Relaxed structures from a DFT study of one Ne atom in amorphous sp²-bonded BN

They can include metastable forms, forms that only their symmetry keeps from distorting, and reference structures, such as a clean host or a free molecule. Many lattices were held, and may come from another functional. Learned potentials proposed many of the starting structures, and made any amorphous part.

A cell of the film with one added Ne (66 B, 66 N and 1 Ne atoms), relaxed in r2SCAN+rVV10:
133
Lattice="10.9552 0.1116 -0.0539 0.1115 10.958 -0.0725 -0.0525 -0.0723 10.4392" pbc="T T T"
B 2.314 9.932 0.015
B 9.735 10.407 0.039
N 8.064 5.586 0.117
B 4.017 2.113 0.188
B 8.641 7 0.23
B 5.732 0.149 0.346
N 10.08 0.859 0.309
B 4.753 6.694 0.272
N 6.724 3.477 0.547
N 3.284 6.85 0.467
B 6.78 5.006 0.556
N 10.083 7.146 0.577
B 0.52 0.68 0.661
N 5.629 5.819 1.086
B 10.85 8.242 1.135
N 10.166 9.568 1.211
N 7.806 1.306 1.289
B 9.264 1.303 1.398
N 3.268 1.732 1.391
N 2.694 10.055 1.378
B 7.448 2.748 1.557
B 2.431 6.915 1.607
N 1.293 7.983 1.599
N 5.991 10.857 1.716
B 2.497 0.569 1.759
B 7.289 0.132 1.996
N 1.06 0.938 1.955
B 1.864 9.24 2.207
B 5.306 5.684 2.534
B 3.158 2.538 2.617
B 9.629 9.761 2.553
N 9.763 1.568 2.718
N 8.206 10.142 2.691
N 8.001 3.26 2.804
N 2.247 3.702 2.809
B 3.17 4.802 2.817
N 2.815 6.201 2.759
B 5.332 10.246 2.836
B 0.227 1.486 2.954
N 4.567 4.517 2.988
B 7.453 9.061 3.303
N 6.037 9.14 3.442
B 8.717 2.208 3.546
N 5.851 6.692 3.45
N 4.093 10.676 3.484
N 1.784 9.565 3.637
N 4.042 2.267 3.746
B 5.225 7.982 3.682
N 10.287 9.102 3.723
B 4.946 3.38 3.8
B 1.242 3.562 3.834
B 7.361 4.098 3.824
B 7.273 6.65 3.754
N 8.116 7.85 3.75
B 2.856 7.05 3.939
B 3.268 9.536 3.873
B 9.554 7.896 4.017
N 3.812 8.181 3.996
N 0.705 2.225 4.103
N 7.896 5.407 4.141
B 4.322 0.968 4.389
N 6.244 3.364 4.45
B 0.65 9.172 4.422
N 10.18 6.655 4.478
B 0.587 6.068 4.561
N 0.723 4.617 4.698
B 6.709 2.054 4.848
N 1.8 6.875 4.823
N 8.18 1.845 4.871
B 8.99 5.873 4.998
N 5.774 0.999 5.068
B 0.149 1.95 5.368
N 10.281 0.911 5.706
N 3.726 0.624 5.881
B 8.845 1.065 5.905
Ne 3.37 3.723 5.942
N 0.846 8.838 5.88
B 1.705 7.683 6.02
B 0.473 4.245 6.056
B 5.186 0.566 6.269
N 0.467 2.876 6.409
N 8.857 6.02 6.396
B 3.003 0.156 6.848
B 10.764 0.401 6.938
B 10.795 8.931 6.913
B 10.175 6.376 6.965
N 8.233 0.62 7.232
N 0.131 5.115 7.173
N 2.14 7.103 7.297
N 4.57 6.56 7.354
N 10.292 10.139 7.41
B 8.008 5.678 7.505
N 10.601 7.598 7.523
N 5.748 0.277 7.571
B 3.207 6.103 7.588
B 0.726 2.448 7.734
B 5.678 5.747 7.766
N 0.616 1.05 7.885
B 6.965 1.093 7.854
N 4.593 9.092 7.931
N 2.66 10.625 7.948
N 6.947 6.527 8.004
B 9.051 10.605 8.024
B 0.969 7.07 8.142
N 5.639 4.349 8.169
B 6.951 3.669 8.344
N 8.188 4.397 8.257
N 3.145 4.876 8.347
B 4.794 7.706 8.259
B 3.274 9.402 8.429
B 5.572 10.151 8.367
B 0.171 4.531 8.469
B 1.437 0.27 8.728
N 6.904 2.262 8.701
B 4.307 4.055 8.71
N 1.054 3.402 8.792
B 2.421 3.78 9.038
B 6.695 7.154 9.293
N 8.777 10.05 9.387
B 8.84 4.878 9.505
N 10.242 5.177 9.452
N 1.114 6.732 9.53
N 2.584 8.804 9.525
N 5.276 7.288 9.584
N 3.598 3.125 9.659
N 6.277 10.072 9.688
B 7.567 9.315 9.792
B 6.252 2.306 9.986
B 2.32 7.446 10.004
N 1.355 0.024 10.087
B 10.83 6.319 10.091
N 7.681 7.893 10.122
N 5.193 1.371 10.322

A cell of the film with one added Ne (66 B, 66 N and 1 Ne atoms), relaxed in r2SCAN+rVV10:
133
Lattice="10.9552 0.1116 -0.0539 0.1115 10.958 -0.0725 -0.0525 -0.0723 10.4392" pbc="T T T"
B 2.267 9.9 -0.009
N 8.076 5.537 0.138
B 9.705 10.361 0.067
B 3.891 1.916 0.178
B 4.749 6.714 0.242
B 8.652 6.952 0.22
N 9.981 0.838 0.323
B 5.746 0.112 0.373
N 3.282 6.913 0.398
N 10.099 7.13 0.548
B 0.417 0.627 0.642
N 6.684 3.461 0.577
B 6.772 4.987 0.56
N 5.605 5.81 1.062
B 10.843 8.224 1.133
N 10.14 9.537 1.243
N 7.74 1.271 1.326
B 9.195 1.26 1.433
N 2.674 10.04 1.366
N 3.257 1.643 1.464
B 2.419 6.923 1.532
B 7.399 2.713 1.584
N 1.281 7.974 1.596
B 2.378 0.546 1.71
N 5.944 10.837 1.774
N 0.972 0.909 1.925
B 7.252 0.098 2.042
B 1.856 9.222 2.21
B 5.285 5.677 2.509
B 3.141 2.496 2.63
B 9.62 9.74 2.587
N 2.824 6.173 2.665
N 8.187 10.112 2.72
N 9.696 1.485 2.764
N 7.968 3.196 2.84
N 2.236 3.659 2.808
B 3.15 4.772 2.783
B 5.335 10.206 2.911
B 0.164 1.441 2.953
N 4.553 4.508 2.985
B 7.452 9.02 3.32
N 5.849 6.66 3.438
N 6.04 9.095 3.477
B 8.65 2.13 3.597
N 1.785 9.553 3.642
N 4.055 2.264 3.747
B 7.272 6.617 3.739
N 8.121 7.81 3.742
B 5.218 7.942 3.68
N 4.13 10.664 3.656
B 4.94 3.413 3.824
B 1.215 3.513 3.823
B 7.353 4.068 3.834
N 10.289 9.079 3.757
B 2.844 7.02 3.855
N 3.8 8.149 3.948
B 3.262 9.517 3.913
B 9.56 7.864 4.019
N 0.667 2.181 4.085
N 7.893 5.373 4.125
B 4.469 1.011 4.258
B 0.669 9.134 4.445
N 6.226 3.353 4.466
B 0.579 6.017 4.522
N 10.178 6.615 4.462
N 0.701 4.57 4.679
N 1.798 6.824 4.739
N 8.111 1.775 4.942
B 6.64 2.054 4.941
B 8.98 5.852 4.984
N 5.602 1.052 5.244
B 0.113 1.901 5.355
Ne 2.431 0.485 5.746
N 10.287 0.855 5.745
N 0.903 8.761 5.893
B 8.858 1.024 5.978
B 0.42 4.202 6.034
B 1.73 7.569 5.987
N 0.39 2.837 6.385
N 8.826 6.028 6.375
B 5.23 1.071 6.644
B 10.155 6.359 6.938
B 10.863 8.887 6.937
B 10.854 0.351 6.972
N 0.068 5.075 7.139
N 2.146 6.881 7.221
N 8.327 0.615 7.335
N 4.364 2.092 7.257
B 3.239 5.847 7.437
N 4.541 6.462 7.399
N 10.373 10.095 7.446
B 4.493 3.567 7.467
N 5.803 4.237 7.528
B 8.014 5.668 7.5
N 10.631 7.55 7.505
N 5.901 0.21 7.637
B 5.733 5.691 7.593
B 0.716 2.405 7.692
N 3.256 4.37 7.796
N 0.785 0.999 7.85
N 4.644 9.083 7.901
B 7.064 1.055 7.968
N 6.929 6.482 8
B 7.026 3.622 8.13
B 0.998 6.95 8.085
B 9.131 10.549 8.063
B 4.741 7.683 8.245
N 8.208 4.4 8.264
B 3.671 1.476 8.374
B 0.144 4.51 8.435
B 5.681 10.069 8.362
N 3.046 0.126 8.456
B 3.445 9.659 8.479
N 6.907 2.285 8.713
N 1.015 3.399 8.73
B 2.458 3.504 8.733
B 1.631 0.377 8.822
B 6.671 7.127 9.275
N 3.207 2.429 9.424
N 10.255 5.162 9.448
N 2.592 8.868 9.392
N 8.805 9.959 9.393
B 8.857 4.848 9.521
N 1.152 6.697 9.492
N 5.267 7.299 9.561
B 7.583 9.253 9.817
N 6.306 10.015 9.751
B 2.353 7.491 9.869
B 6.215 2.331 9.988
N 1.332 10.882 10.014
B 10.86 6.306 10.068
N 7.676 7.825 10.116
N 5.177 1.337 10.324

A cell of the film with one added Ne (66 B, 66 N and 1 Ne atoms), relaxed in r2SCAN+rVV10:
133
Lattice="10.9552 0.1116 -0.0539 0.1115 10.958 -0.0725 -0.0525 -0.0723 10.4392" pbc="T T T"
B 2.234 9.928 -0.02
N 8.044 5.559 0.137
B 9.668 10.384 0.058
B 3.854 1.938 0.175
B 4.715 6.734 0.241
B 8.621 6.974 0.216
N 9.945 0.862 0.309
B 5.707 0.14 0.387
N 3.248 6.936 0.393
N 10.068 7.15 0.541
B 0.383 0.656 0.621
N 6.65 3.485 0.577
B 6.738 5.01 0.56
N 5.569 5.83 1.062
B 10.81 8.247 1.126
N 10.104 9.56 1.234
N 7.704 1.293 1.322
B 9.16 1.281 1.424
N 2.634 10.068 1.359
N 3.224 1.67 1.466
B 2.387 6.948 1.528
B 7.364 2.735 1.582
N 1.247 7.998 1.593
B 2.339 0.575 1.7
N 5.897 10.878 1.793
N 0.934 0.937 1.906
B 7.21 0.126 2.045
B 1.818 9.25 2.206
B 5.239 5.699 2.507
B 3.103 2.52 2.634
B 9.579 9.76 2.576
N 2.8 6.199 2.66
N 8.145 10.131 2.709
N 9.662 1.508 2.754
N 7.933 3.217 2.838
N 2.197 3.683 2.805
B 3.113 4.794 2.78
B 0.132 1.459 2.941
B 5.291 10.238 2.93
N 4.514 4.524 2.982
B 7.407 9.037 3.301
N 5.799 6.684 3.436
N 5.996 9.119 3.478
B 8.616 2.15 3.592
N 1.738 9.581 3.64
B 7.226 6.636 3.723
N 8.079 7.823 3.706
B 5.171 7.967 3.682
N 10.245 9.095 3.746
N 4.08 10.69 3.684
N 4.006 2.288 3.76
B 4.899 3.432 3.826
B 1.176 3.53 3.819
B 7.312 4.086 3.829
B 2.803 7.042 3.852
B 3.211 9.544 3.928
B 9.516 7.879 3.997
N 3.752 8.175 3.954
N 0.645 2.188 4.077
N 7.844 5.394 4.118
B 4.418 1.038 4.279
B 0.622 9.154 4.438
N 6.187 3.369 4.462
B 0.531 6.032 4.512
N 10.13 6.632 4.451
N 0.649 4.584 4.669
N 1.75 6.839 4.728
N 8.077 1.794 4.936
B 6.604 2.072 4.938
B 8.934 5.871 4.976
N 5.569 1.072 5.247
B 0.08 1.907 5.341
N 10.25 0.859 5.722
N 0.857 8.775 5.885
B 8.825 1.046 5.972
B 0.363 4.215 6.024
B 1.684 7.582 5.977
Ne 7.488 8.852 6.336
N 0.327 2.851 6.37
N 8.783 6.042 6.368
B 5.199 1.086 6.647
B 10.832 0.354 6.939
B 10.113 6.373 6.933
B 10.819 8.902 6.932
N 0.024 5.088 7.133
N 4.328 2.109 7.249
N 2.105 6.896 7.211
N 8.301 0.652 7.334
B 3.2 5.864 7.434
N 4.503 6.479 7.406
N 10.335 10.114 7.437
B 4.456 3.584 7.462
N 5.767 4.254 7.527
B 7.976 5.683 7.498
N 10.59 7.564 7.502
N 5.874 0.232 7.646
B 5.695 5.707 7.597
B 0.681 2.41 7.666
N 0.782 1.002 7.798
N 3.217 4.385 7.79
N 4.624 9.1 7.901
B 7.035 1.081 7.969
N 6.892 6.494 8.005
B 6.992 3.642 8.132
B 0.961 6.968 8.079
B 9.1 10.579 8.057
B 4.713 7.702 8.248
N 8.175 4.417 8.264
N 3.021 0.137 8.432
B 3.634 1.491 8.362
B 0.104 4.517 8.427
B 5.65 10.095 8.374
B 3.419 9.674 8.469
N 6.872 2.308 8.717
N 0.973 3.4 8.711
B 2.418 3.513 8.722
B 1.607 0.389 8.793
B 6.639 7.145 9.277
N 3.167 2.439 9.415
N 10.225 5.174 9.448
N 2.56 8.891 9.384
N 8.767 9.984 9.385
B 8.825 4.867 9.521
N 1.12 6.718 9.485
N 5.236 7.319 9.563
B 7.547 9.277 9.818
N 6.269 10.039 9.767
B 2.32 7.513 9.862
B 6.179 2.354 9.99
N 1.193 -0.043 10.067
B 10.829 6.323 10.063
N 7.645 7.848 10.112
N 5.141 1.362 10.328

A cell of the film (66 B and 66 N atoms), relaxed in r2SCAN+rVV10:
132
Lattice="10.9552 0.1116 -0.0539 0.1115 10.958 -0.0725 -0.0525 -0.0723 10.4392" pbc="T T T"
B 2.409 9.917 0.023
N 8.013 5.593 0.12
B 9.809 10.423 0.067
B 3.976 2.128 0.227
B 8.615 7.002 0.223
B 5.73 0.171 0.27
B 4.733 6.68 0.26
N 10.232 0.839 0.374
N 3.253 6.811 0.416
N 6.704 3.459 0.557
B 6.737 4.999 0.58
N 10.056 7.136 0.579
B 0.689 0.652 0.769
N 5.584 5.818 1.11
B 10.833 8.216 1.143
N 10.178 9.55 1.233
N 7.894 1.308 1.268
B 9.364 1.302 1.415
N 2.78 9.938 1.39
N 3.364 1.74 1.48
B 7.492 2.742 1.537
B 2.444 6.912 1.58
N 1.274 7.932 1.596
N 6.008 10.902 1.648
B 7.318 0.153 1.948
B 2.792 0.412 2.062
N 1.216 0.84 2.083
B 1.852 9.186 2.178
B 3.15 2.578 2.646
B 5.228 5.747 2.566
B 9.612 9.753 2.555
N 9.846 1.574 2.738
N 2.957 6.276 2.747
N 8.19 10.153 2.672
B 5.288 10.328 2.734
N 8.039 3.251 2.799
N 2.242 3.762 2.81
B 3.187 4.84 2.857
B 0.325 1.444 3.005
N 4.571 4.542 3.075
B 7.403 9.125 3.318
N 3.932 10.798 3.276
N 5.786 6.792 3.45
B 8.768 2.2 3.542
N 5.972 9.265 3.45
N 1.725 9.551 3.6
B 5.183 8.085 3.695
N 10.242 9.1 3.737
B 7.353 4.093 3.794
B 7.199 6.698 3.762
N 8.045 7.899 3.786
B 3.181 9.573 3.822
N 3.968 2.321 3.857
B 4.928 3.397 3.868
B 1.256 3.579 3.855
B 2.86 7.103 3.938
B 9.494 7.907 4.026
N 3.78 8.274 4.047
N 0.764 2.23 4.143
N 7.823 5.436 4.104
B 4.298 1.002 4.394
N 6.265 3.324 4.434
N 10.129 6.65 4.449
B 0.608 9.162 4.411
B 0.543 6.067 4.542
N 0.703 4.623 4.718
B 6.728 2.011 4.804
N 1.765 6.885 4.766
N 8.2 1.802 4.854
N 5.763 0.963 4.995
B 8.935 5.872 4.969
B 0.207 1.953 5.404
N 10.322 0.924 5.745
N 3.755 0.471 5.821
B 8.879 1.058 5.909
N 0.827 8.834 5.862
B 1.673 7.67 5.986
B 0.482 4.244 6.081
B 5.219 0.484 6.204
N 0.53 2.877 6.446
N 8.816 5.994 6.37
B 3.014 0.099 6.819
B 10.132 6.36 6.947
B 10.784 8.931 6.904
B 10.794 0.41 6.984
N 8.264 0.621 7.244
N 0.089 5.103 7.187
N 2.106 7.07 7.253
N 4.545 6.547 7.359
N 10.322 10.139 7.436
N 5.78 0.249 7.511
B 7.977 5.662 7.492
B 3.181 6.07 7.54
N 10.567 7.587 7.483
B 6.98 1.082 7.841
B 0.732 2.455 7.783
B 5.653 5.731 7.769
N 4.598 9.082 7.918
N 2.666 10.622 7.933
N 0.624 1.057 7.953
N 6.923 6.516 7.995
B 0.934 7.038 8.102
B 9.088 10.624 8.054
N 5.617 4.331 8.171
N 3.112 4.813 8.245
B 6.93 3.653 8.344
N 8.162 4.39 8.255
B 4.783 7.693 8.257
B 5.591 10.138 8.324
B 3.276 9.392 8.407
B 0.127 4.528 8.488
N 6.898 2.245 8.699
B 4.274 4.029 8.685
B 1.489 0.293 8.775
N 1.011 3.415 8.848
B 2.389 3.782 9.039
B 6.687 7.155 9.283
N 8.822 10.092 9.428
B 8.793 4.881 9.51
N 10.192 5.182 9.456
N 1.077 6.725 9.499
N 2.585 8.783 9.498
N 5.268 7.284 9.585
N 6.311 10.09 9.64
N 3.562 3.159 9.69
B 7.603 9.337 9.778
B 6.207 2.298 9.97
B 2.298 7.423 9.957
N 1.511 0.064 10.142
B 10.796 6.32 10.08
N 7.687 7.907 10.084
N 5.133 1.361 10.243

A cell of the film with one added Ne (66 B, 66 N and 1 Ne atoms), relaxed in r2SCAN+rVV10:
133
Lattice="10.8452 0.2062 -0.0122 0.2051 10.6247 0.0853 -0.0116 0.0853 10.9186" pbc="T T T"
B 10.386 2.798 0.064
N 6.853 1.606 0.157
N 10.861 1.437 0.424
N 2.538 3.661 0.402
B 10.062 0.228 0.642
B 3.365 4.864 0.553
B 1.053 7.775 0.666
B 1.436 1.264 0.766
N 8.744 5.042 0.951
N 10.618 7.461 0.977
N 10.855 3.777 1.059
B 5.63 5.699 1.061
B 3.195 8.976 1.118
B 1.369 3.735 1.374
B 4.963 10.644 1.435
N 4.441 5.01 1.523
B 6.911 1.266 1.561
N 1.983 8.323 1.639
B 9.833 4.511 1.76
B 8.071 6.065 1.765
N 6.637 6.135 2.012
N 4.099 9.641 2.018
N 2.082 1.379 2.077
N 9.907 10.399 2.065
N 5.648 0.815 2.167
B 10.039 7.587 2.286
B 2.86 2.629 2.406
N 8.023 1.576 2.469
N 1.987 3.849 2.638
B 4.748 4.133 2.656
N 8.88 6.862 2.717
N 4.206 2.787 2.81
B 9.034 0.631 2.9
B 1.46 7.953 3.002
B 10.853 9.76 2.977
B 5.297 1.849 3.109
B 1.932 0.527 3.216
N 9.907 4.703 3.238
N 10.872 8.352 3.208
B 6.376 5.809 3.448
B 3.944 9.763 3.491
N 5.752 4.545 3.611
B 7.665 2.335 3.657
B 9.379 5.933 3.751
N 1 10.365 3.764
N 3.187 0.325 3.997
B 1.61 3.945 4.007
N 2.172 7.223 3.974
N 6.27 2.298 4.069
B 10.025 3.488 4.138
B 3.602 7.367 4.209
N 9.391 0.503 4.33
N 4.233 8.685 4.39
N 8.786 2.852 4.492
N 0.602 3.015 4.604
B 10.752 0.451 4.741
B 5.958 3.57 4.694
N 6.735 6.511 4.746
N 2.272 4.898 4.84
N 4.342 6.315 4.767
B 1.556 6.212 4.872
B 8.757 1.499 5.234
N 9.203 6.114 5.2
B 3.337 0.664 5.383
B 1.245 2.012 5.418
B 5.524 6.871 5.391
B 3.368 5.519 5.484
B 7.824 6.044 5.587
N 2.704 1.908 5.808
B 4.5 8.995 5.785
N 0.391 0.95 5.978
N 5.794 3.679 6.124
N 0.721 6.282 6.073
B 10.193 6.121 6.248
N 4.314 10.32 6.335
N 8.103 1.262 6.359
N 5.081 7.809 6.591
N 3.095 6.034 6.812
B 5.179 2.538 6.864
N 7.421 5.473 6.879
B 6.315 4.556 7.143
N 5.761 1.274 7.245
B 1.674 6.055 7.179
Ne 9.667 9.009 7.154
B 2.793 2.225 7.27
B 0.404 1.217 7.396
B 7.316 1.36 7.418
B 4.026 6.92 7.388
B 5.175 10.711 7.465
N 9.769 5.814 7.614
N 3.989 2.898 7.694
B 8.395 5.579 7.916
N 1.675 1.724 8.03
B 5.469 8.081 8.187
N 10.193 1.262 8.422
N 5.831 4.365 8.54
N 1.26 5.974 8.524
N 5.269 9.715 8.646
B 10.7 5.934 8.719
N 4.415 7.172 8.695
N 6.849 8.036 8.745
N 7.764 1.787 8.76
B 4.743 3.4 8.85
B 9.14 2.226 8.994
B 6.695 9.402 9.139
B 1.786 0.992 9.281
N 7.866 5.66 9.332
B 7.819 7.233 9.43
N 1.398 10.241 9.37
B 10.798 10.817 9.369
B 6.437 5.257 9.52
B 1.931 6.521 9.725
B 7.396 1.033 9.915
B 4.373 6.406 9.924
B 2.044 9.085 9.907
N 7.61 10.144 9.883
N 9.464 3.313 9.96
B 4.467 9.986 10.044
N 10.234 5.83 10.058
N 1.359 7.802 10.143
N 4.544 2.752 10.157
N 8.835 7.932 10.16
B 8.805 9.397 10.209
B 9.074 4.904 10.355
N 2.301 1.487 10.518
N 3.125 5.975 10.454
N 5.654 5.973 10.516
N 9.968 10.227 10.459
B 5.394 1.665 10.635
B 3.114 2.667 10.604
N 3.384 9.191 10.556
B 9.94 7.106 10.684
N 4.815 0.327 10.835

A cell of the film with one added Ne (66 B, 66 N and 1 Ne atoms), relaxed in r2SCAN+rVV10:
133
Lattice="10.8452 0.2062 -0.0122 0.2051 10.6247 0.0853 -0.0116 0.0853 10.9186" pbc="T T T"
N 4.73 0.265 0.1
N 6.766 1.633 0.136
B 10.4 2.669 0.25
N 2.487 3.755 0.266
B 3.38 4.91 0.366
N 10.796 1.314 0.626
B 1.03 7.731 0.607
B 1.378 1.16 0.918
N 10.564 7.462 0.888
B 10.133 10.771 0.941
N 8.859 4.984 1.038
B 5.654 5.648 0.99
B 3.196 8.922 1.132
N 0.093 3.505 1.162
N 4.446 4.928 1.33
B 1.484 3.708 1.368
B 6.948 1.245 1.523
N 1.986 8.222 1.605
B 5 10.545 1.555
B 10.011 4.583 1.824
B 8.103 6.014 1.784
N 6.666 5.945 1.998
N 4.085 9.557 2.076
N 1.986 1.224 2.228
B 10.032 7.623 2.204
N 5.798 0.656 2.255
N 8.114 1.717 2.306
N 9.741 10.37 2.327
B 2.863 2.405 2.494
B 4.533 4.104 2.53
N 2.129 3.713 2.634
N 4.238 2.626 2.656
N 8.861 6.929 2.663
B 8.909 0.751 3.047
B 5.429 1.844 2.961
B 1.522 7.902 2.987
N 10.236 4.972 3.226
N 10.918 8.311 3.161
B 10.735 9.723 3.182
B 1.754 0.409 3.405
B 7.762 2.646 3.354
B 6.248 5.74 3.4
B 3.931 9.683 3.546
N 5.317 4.656 3.579
B 9.523 6.135 3.712
N 6.398 2.548 3.778
B 1.714 3.951 3.998
N 0.726 10.422 4.035
N 3.013 0.129 4.088
B 10.173 3.733 4.066
N 2.263 7.339 4.055
Ne 7.43 9.215 4.137
N 8.825 3.227 4.231
B 3.683 7.453 4.44
N 4.439 8.693 4.433
B 5.764 3.634 4.506
N 9.111 0.841 4.552
N 0.647 3.101 4.617
N 2.448 4.97 4.659
N 6.746 6.37 4.654
B 10.488 0.647 4.934
B 1.696 6.219 4.865
N 9.325 6.344 5.136
B 8.646 2.113 5.224
N 4.315 6.417 5.171
B 3.266 0.546 5.44
B 7.941 6.001 5.406
B 1.17 2.064 5.476
B 5.651 6.901 5.463
B 3.469 5.347 5.607
N 2.603 1.808 5.818
B 4.845 9.072 5.802
N 5.747 3.625 5.947
N 0.193 1.176 6.12
N 0.882 6.133 6.083
B 10.296 6.226 6.215
B 7.199 3.787 6.31
N 8.002 2.517 6.429
N 5.667 8.047 6.437
N 4.383 10.367 6.356
N 7.706 5.097 6.549
B 5.234 2.476 6.711
N 5.969 1.255 7.045
N 3.152 5.23 7.031
B 1.78 5.704 7.227
B 2.783 2.069 7.271
B 4.979 0.2 7.436
B 7.308 1.683 7.428
B 0.365 1.264 7.541
N 4.057 2.609 7.623
N 9.76 5.978 7.556
B 8.373 5.584 7.724
B 4.276 5.527 7.921
B 5.567 7.743 7.871
N 1.679 1.663 8.117
N 4.542 6.902 8.436
N 5.233 4.588 8.545
N 10.173 1.234 8.574
N 1.238 5.858 8.556
B 10.647 5.964 8.675
N 7.781 1.796 8.775
B 4.613 3.3 8.803
N 6.659 8.209 8.752
N 5.154 10.152 8.809
N 7.547 5.882 8.904
B 9.166 2.208 9.1
B 6.483 9.545 9.17
B 6.238 5.452 9.324
B 7.652 7.341 9.31
B 1.734 0.97 9.405
N 1.327 10.233 9.525
B 10.746 10.795 9.565
B 1.945 6.521 9.655
B 7.321 1.033 9.922
B 4.459 6.571 9.89
B 2.03 9.068 9.949
N 7.528 10.175 9.905
N 10.06 5.813 9.997
N 4.453 2.648 10.107
N 9.517 3.23 10.115
N 1.338 7.782 10.085
N 8.71 7.943 10.108
B 4.384 10.111 10.11
N 3.184 6.081 10.345
B 8.682 9.402 10.253
N 5.707 6.181 10.518
B 3.043 2.672 10.619
B 9.359 4.716 10.565
B 9.788 7.115 10.632
N 3.37 9.187 10.575
N 9.846 10.209 10.629
N 2.196 1.495 10.65
B 5.291 1.628 10.68

A cell of the film with one added Ne (66 B, 66 N and 1 Ne atoms), relaxed in r2SCAN+rVV10:
133
Lattice="10.8452 0.2062 -0.0122 0.2051 10.6247 0.0853 -0.0116 0.0853 10.9186" pbc="T T T"
N 4.73 0.265 0.104
N 6.765 1.634 0.141
B 10.4 2.669 0.255
N 2.487 3.759 0.265
B 3.381 4.912 0.364
N 10.794 1.314 0.634
B 1.032 7.729 0.608
B 1.376 1.161 0.923
N 10.564 7.464 0.89
B 10.129 10.77 0.949
N 8.862 4.986 1.04
B 5.656 5.65 0.988
B 3.197 8.92 1.135
N 0.094 3.505 1.164
N 4.447 4.93 1.328
B 1.485 3.71 1.368
B 6.948 1.243 1.528
N 1.99 8.217 1.607
B 5 10.544 1.559
B 10.012 4.583 1.825
B 8.105 6.017 1.784
N 6.668 5.948 1.996
N 4.085 9.556 2.079
N 1.986 1.225 2.233
B 10.034 7.624 2.207
N 5.8 0.652 2.261
N 8.114 1.713 2.31
N 9.736 10.364 2.334
B 2.866 2.405 2.496
B 4.535 4.106 2.529
N 2.132 3.714 2.632
N 4.24 2.627 2.656
N 8.862 6.932 2.665
B 5.431 1.845 2.963
B 1.526 7.896 2.989
B 8.9 0.742 3.055
N 10.236 4.971 3.227
N 10.922 8.31 3.164
B 10.736 9.72 3.187
B 1.753 0.41 3.409
B 7.765 2.645 3.356
B 6.249 5.745 3.398
B 3.93 9.682 3.548
N 5.319 4.661 3.578
B 9.523 6.134 3.713
N 6.4 2.552 3.777
B 1.721 3.947 3.999
N 0.723 10.427 4.039
N 3.011 0.126 4.09
B 10.176 3.731 4.066
N 2.267 7.33 4.057
N 8.83 3.222 4.233
B 3.685 7.451 4.446
N 4.441 8.693 4.435
B 5.765 3.638 4.505
N 9.1 0.831 4.561
N 0.652 3.101 4.616
N 6.748 6.38 4.649
N 2.462 4.96 4.66
B 10.482 0.647 4.938
B 1.701 6.205 4.864
N 9.325 6.34 5.136
B 8.645 2.111 5.228
N 4.318 6.42 5.182
B 3.27 0.548 5.441
B 7.939 6.007 5.404
B 1.169 2.064 5.477
B 5.654 6.908 5.463
B 3.476 5.344 5.611
N 2.602 1.805 5.821
B 4.855 9.078 5.8
N 5.745 3.628 5.946
N 0.187 1.182 6.122
N 0.881 6.106 6.077
B 10.296 6.213 6.212
B 7.196 3.792 6.31
N 8.001 2.522 6.432
N 5.675 8.053 6.436
N 4.396 10.374 6.352
N 7.7 5.103 6.548
B 5.233 2.479 6.713
Ne 1.713 8.866 6.767
N 3.155 5.226 7.034
N 5.97 1.262 7.052
B 1.78 5.691 7.225
B 2.783 2.066 7.274
B 4.983 0.205 7.439
B 7.309 1.69 7.434
B 0.363 1.264 7.544
N 4.055 2.61 7.625
N 9.761 5.971 7.555
B 8.372 5.584 7.723
B 4.278 5.525 7.922
B 5.571 7.746 7.869
N 1.679 1.658 8.12
N 4.545 6.902 8.432
N 5.235 4.587 8.547
N 10.172 1.234 8.578
N 1.238 5.86 8.553
B 10.648 5.963 8.675
N 7.782 1.8 8.78
B 4.613 3.299 8.805
N 6.659 8.211 8.753
N 5.152 10.154 8.81
N 7.548 5.884 8.904
B 9.167 2.21 9.104
B 6.482 9.547 9.172
B 6.239 5.454 9.324
B 7.652 7.343 9.311
B 1.733 0.971 9.412
N 1.324 10.235 9.537
B 10.745 10.797 9.573
B 1.946 6.523 9.653
B 7.32 1.035 9.925
B 4.461 6.574 9.887
N 7.527 10.177 9.906
N 10.061 5.815 9.997
B 2.029 9.069 9.955
N 4.452 2.647 10.109
N 9.52 3.232 10.119
N 1.338 7.781 10.085
N 8.71 7.945 10.109
B 4.384 10.113 10.112
N 3.186 6.082 10.341
B 8.681 9.404 10.256
N 5.708 6.184 10.517
B 3.042 2.674 10.621
B 9.362 4.718 10.567
B 9.789 7.117 10.633
N 3.37 9.187 10.578
N 9.842 10.211 10.635
N 2.194 1.498 10.655
B 5.291 1.629 10.684
